Relaxed structures from a DFT study of these cases:
- MoCl5 adsorbed on a full inhibitor layer of CF3COOH (bound by CF3COOH + OH* → C2O2F3* + H2O; 3.4 per nm²) on amorphous SiO2 with 4.1 OH per nm²
- the reaction [C2F3O2]* + MoCl5 → Cl* + [C2F3O2]MoCl4 at a full inhibitor layer of CF3COOH (bound by CF3COOH + OH* → C2O2F3* + H2O; 3.4 per nm²) on amorphous SiO2 with 4.1 OH per nm²
- the reaction O-H* + MoCl5 → O-MoCl4* + HCl at a full inhibitor layer of CF3COOH (bound by CF3COOH + OH* → C2O2F3* + H2O; 3.4 per nm²) on amorphous SiO2 with 4.1 OH per nm²
- MoCl5 adsorbed on a full inhibitor layer of CF3COOH (bound by CF3COOH + OH* → C2O2F3* + H2O; 3.4 per nm²), less one molecule per cell, on amorphous SiO2 with 4.1 OH per nm²
- the reaction O-H* + MoCl5 → O-MoCl4* + HCl at a full inhibitor layer of CF3COOH (bound by CF3COOH + OH* → C2O2F3* + H2O; 3.4 per nm²), less one molecule per cell, on amorphous SiO2 with 4.1 OH per nm²
- the reaction [C2F3O2]* + MoCl5 → Cl* + [C2F3O2]MoCl4 at a full inhibitor layer of CF3COOH (bound by CF3COOH + OH* → C2O2F3* + H2O; 3.4 per nm²), less one molecule per cell, on amorphous SiO2 with 4.1 OH per nm²

They can include metastable forms and reference structures, such as a clean host or a free molecule. Learned potentials proposed many of the starting structures, and made any amorphous part.

A slab (C8Cl5F12H8MoO64Si29, net moment 1 μB), relaxed in r2SCAN+rVV10 with the first 34 atoms held:
127
Lattice="12.0481 0 0 -0.1842 12.0409 0 0 0 27.5" pbc="T T F"
H 6.495 8.504 6
H 1.397 2.37 6.221
H 5.891 4.253 6.189
H 11.44 11.547 6.235
O 0.269 11.591 6.618
O 0.771 2.226 6.933
O 8.161 3.645 7.092
H 10.633 4.226 7.212
Si 6.606 3.958 7.436
Si 6.571 8.685 7.449
Si 0.771 0.764 7.654
O 7.192 10.182 7.743
H 2.94 4.14 7.884
Si 9.444 3.98 8.027
O 5.941 2.668 8.148
O 7.549 7.546 8.092
O 5.076 8.57 8.086
O 2.237 0.405 8.21
O 6.488 5.182 8.481
O 9.145 0.083 8.704
O 11.695 0.874 8.784
O 9.067 5.368 8.81
O 3.884 10.753 8.875
O 9.703 2.679 8.951
Si 7.654 6.183 8.968
Si 7.948 10.878 9
Si 3.326 0.06 9.347
Si 10.2 1.178 9.301
Si 4.285 9.267 9.312
O 8.806 9.659 9.647
O 2.968 8.441 9.835
O 6.863 11.426 10.101
O 5.329 9.28 10.562
O 2.308 11.819 10.685
Si 3.006 4.299 9.33
O 3.003 5.894 9.468
O 4.471 1.165 9.659
Si 5.356 2.518 9.661
O 4.377 3.75 9.987
O 1.797 3.591 10.147
O 7.317 6.46 10.518
Si 2.845 7.023 10.582
O 6.532 2.632 10.786
O 10.341 1.1 10.904
Si 9.207 9.495 11.214
O 1.41 6.774 11.305
O 10.688 10.035 11.481
O 11.741 3.28 11.573
O 4.135 7.035 11.582
Si 1.314 3.312 11.673
O 9.032 7.977 11.729
Si 7.098 11.486 11.715
O 9.041 3.175 11.76
Si 10.458 2.367 11.921
Si 7.692 7.094 11.942
Si 4.978 8.397 11.92
Si 7.6 2.453 11.986
Si 2.021 0.291 12.141
O 7.92 0.875 12.086
O 8.175 10.363 12.089
O 1.977 1.923 12.211
O 0.335 11.822 12.376
O 6.421 7.943 12.51
O 1.742 4.567 12.638
O 5.86 11.294 12.738
Si 1.222 6.105 12.783
Si 11.414 10.621 12.801
O 4.015 9.244 12.895
O 8.049 5.937 13.006
O 2.788 11.612 13.233
O 10.727 1.812 13.403
O 11.763 6.059 13.433
O 0.217 9.362 13.351
O 7.079 2.846 13.483
O 1.953 7.231 13.708
O 10.332 11.253 13.851
Si 3.383 10.294 13.964
Si 1.16 8.507 14.35
Si 5.957 11.327 14.393
Si 10.268 0.7 14.472
O 9.313 4.194 14.529
Si 8.639 5.646 14.464
F 4.644 5.49 14.663
Si 7.357 1.913 14.789
O 6.188 0.826 14.868
O 8.753 1.114 14.867
Si 11.318 6.528 14.93
O 9.722 6.759 14.944
O 2.287 9.52 14.883
H 7.219 9.598 15.029
O 7.244 10.561 14.966
O 4.572 10.727 14.954
H 9.577 3.85 15.407
O 0.106 7.833 15.407
O 6.724 7.831 15.394
O 7.312 5.661 15.489
C 6.456 6.673 15.547
O 1.754 5.096 15.706
C 5.008 6.173 15.754
F 4.181 7.205 15.91
Cl 11.392 0.851 16.138
O 11.598 5.365 16.1
O 2.454 0.252 16.184
O 7.136 2.813 16.18
C 0.791 4.976 16.406
F 4.164 2.215 16.77
F 4.912 5.376 16.817
O 9.169 3.336 17.017
C 3.206 0.079 17.102
C 7.97 3.237 17.101
C 4.15 1.193 17.611
F 5.402 0.728 17.76
C 0.852 4.378 17.829
O 3.126 11.028 17.815
Cl 5.586 9.499 17.926
F 0.005 3.358 17.963
Cl 1.859 8.316 18.023
F 2.081 3.962 18.102
C 7.285 3.7 18.411
F 5.991 3.418 18.467
F 7.435 5.031 18.516
F 0.513 5.328 18.718
F 3.73 1.625 18.812
Mo 3.561 9.455 18.869
F 7.896 3.127 19.448
Cl 4.213 7.698 20.17
Cl 3.254 10.71 20.69

A slab (C6ClF9H8O62Si29), relaxed in r2SCAN+rVV10 with the first 34 atoms held:
115
Lattice="12.0481 0 0 -0.1842 12.0409 0 0 0 27.5" pbc="T T F"
H 6.495 8.504 6
H 1.397 2.37 6.221
H 5.891 4.253 6.189
H 11.44 11.547 6.235
O 0.269 11.591 6.618
O 0.771 2.226 6.933
O 8.161 3.645 7.092
H 10.633 4.226 7.212
Si 6.606 3.958 7.436
Si 6.571 8.685 7.449
Si 0.771 0.764 7.654
O 7.192 10.182 7.743
H 2.94 4.14 7.884
Si 9.444 3.98 8.027
O 5.941 2.668 8.148
O 7.549 7.546 8.092
O 5.076 8.57 8.086
O 2.237 0.405 8.21
O 6.488 5.182 8.481
O 9.145 0.083 8.704
O 11.695 0.874 8.784
O 9.067 5.368 8.81
O 3.884 10.753 8.875
O 9.703 2.679 8.951
Si 7.654 6.183 8.968
Si 7.948 10.878 9
Si 3.326 0.06 9.347
Si 10.2 1.178 9.301
Si 4.285 9.267 9.312
O 8.806 9.659 9.647
O 2.968 8.441 9.835
O 6.863 11.426 10.101
O 5.329 9.28 10.562
O 2.308 11.819 10.685
Si 3.005 4.299 9.329
O 2.991 5.894 9.473
O 4.468 1.166 9.659
Si 5.353 2.519 9.659
O 4.378 3.753 9.985
O 1.797 3.58 10.137
O 7.32 6.455 10.521
Si 2.84 7.026 10.586
O 6.531 2.628 10.78
O 10.339 1.103 10.904
Si 9.202 9.494 11.216
O 1.404 6.789 11.311
O 10.68 10.04 11.491
O 11.735 3.29 11.553
O 4.134 7.034 11.58
Si 1.308 3.318 11.662
O 9.027 7.976 11.73
Si 7.096 11.486 11.715
O 9.036 3.182 11.751
Si 10.455 2.379 11.908
Si 7.689 7.091 11.948
Si 4.975 8.395 11.919
Si 7.6 2.453 11.979
Si 2.016 0.294 12.138
O 7.922 0.874 12.087
O 8.171 10.363 12.09
O 1.965 1.926 12.208
O 0.331 11.822 12.376
O 6.417 7.941 12.514
O 1.732 4.577 12.62
O 5.854 11.292 12.732
Si 1.213 6.114 12.788
Si 11.405 10.627 12.81
O 4.003 9.245 12.886
O 8.047 5.941 13.021
O 2.775 11.624 13.248
O 10.727 1.837 13.394
O 11.75 6.075 13.43
O 0.195 9.365 13.371
O 7.08 2.848 13.473
O 1.945 7.241 13.714
O 10.336 11.279 13.864
Si 3.382 10.293 13.961
Si 1.149 8.512 14.364
Si 5.954 11.318 14.39
Si 10.28 0.732 14.471
F 4.599 5.686 14.483
Si 8.612 5.665 14.493
O 9.263 4.203 14.603
Si 7.359 1.916 14.779
O 6.202 0.818 14.853
O 8.771 1.144 14.893
Si 11.309 6.535 14.933
O 2.269 9.542 14.881
O 4.566 10.728 14.948
O 9.712 6.77 14.956
O 7.242 10.548 14.952
H 7.191 9.594 15.091
O 0.105 7.83 15.421
H 9.489 3.89 15.505
O 1.697 4.968 15.534
O 7.279 5.706 15.503
O 6.625 7.862 15.485
C 6.392 6.691 15.574
C 4.95 6.142 15.697
Cl 11.451 0.921 16.112
O 11.592 5.351 16.082
F 4.11 7.105 16.053
O 7.078 2.814 16.151
C 0.77 4.868 16.286
F 4.866 5.141 16.569
C 7.825 3.237 17.144
O 9.015 3.426 17.134
F 1.928 3.368 17.696
C 0.905 4.214 17.678
F 11.848 3.573 18.048
F 5.764 3.081 18.359
C 7.004 3.55 18.42
F 6.955 4.881 18.581
F 1.143 5.195 18.567
F 7.612 3.021 19.481

A molecule (C2Cl4F3MoO2, net moment 1 μB), relaxed in r2SCAN+rVV10:
12
C2Cl4F3MoO2
O -1.013 0.109 -0.366
C 0.073 0.685 -0.095
O 1.043 -0.016 0.293
C 0.196 2.211 -0.189
F -0.133 2.744 0.994
F 1.444 2.561 -0.484
F -0.626 2.691 -1.117
Mo -0.159 -1.793 0.151
Cl 1.529 -3.066 0.846
Cl -0.826 -1.347 2.312
Cl 0.533 -1.924 -2.043
Cl -2.062 -2.855 -0.302
